Relaxed crystal structures

Li2IrAl (F-43m), relaxed in PBE:
{"group": "F-43m", "cell": {"a": 5.981}, "sites": [["Li", "4a", 0, 0, 0], ["Li", "4c", 0.25, 0.25, 0.25], ["Ir", "4b", 0.5, 0.5, 0.5], ["Al", "4d", 0.75, 0.75, 0.75]]}

Li2MgPt (F-43m), relaxed in PBE:
{"group": "F-43m", "cell": {"a": 6.286}, "sites": [["Li", "4a", 0, 0, 0], ["Li", "4c", 0.25, 0.25, 0.25], ["Pt", "4b", 0.5, 0.5, 0.5], ["Mg", "4d", 0.75, 0.75, 0.75]]}

LiIrZnAl (F-43m), relaxed in PBE:
{"group": "F-43m", "cell": {"a": 6.042}, "sites": [["Li", "4a", 0, 0, 0], ["Zn", "4c", 0.25, 0.25, 0.25], ["Ir", "4b", 0.5, 0.5, 0.5], ["Al", "4d", 0.75, 0.75, 0.75]]}

Li2IrSi (F-43m), relaxed in r2SCAN:
{"group": "F-43m", "cell": {"a": 5.789}, "sites": [["Li", "4a", 0, 0, 0], ["Li", "4c", 0.25, 0.25, 0.25], ["Ir", "4b", 0.5, 0.5, 0.5], ["Si", "4d", 0.75, 0.75, 0.75]]}

LiRuGaAl (F-43m), relaxed in PBE:
{"group": "F-43m", "cell": {"a": 6.042}, "sites": [["Li", "4a", 0, 0, 0], ["Ga", "4c", 0.25, 0.25, 0.25], ["Ru", "4b", 0.5, 0.5, 0.5], ["Al", "4d", 0.75, 0.75, 0.75]]}

LiPtGaAl (F-43m), relaxed in PBEsol:
{"group": "F-43m", "cell": {"a": 6.048}, "sites": [["Li", "4a", 0, 0, 0], ["Ga", "4c", 0.25, 0.25, 0.25], ["Pt", "4b", 0.5, 0.5, 0.5], ["Al", "4d", 0.75, 0.75, 0.75]]}
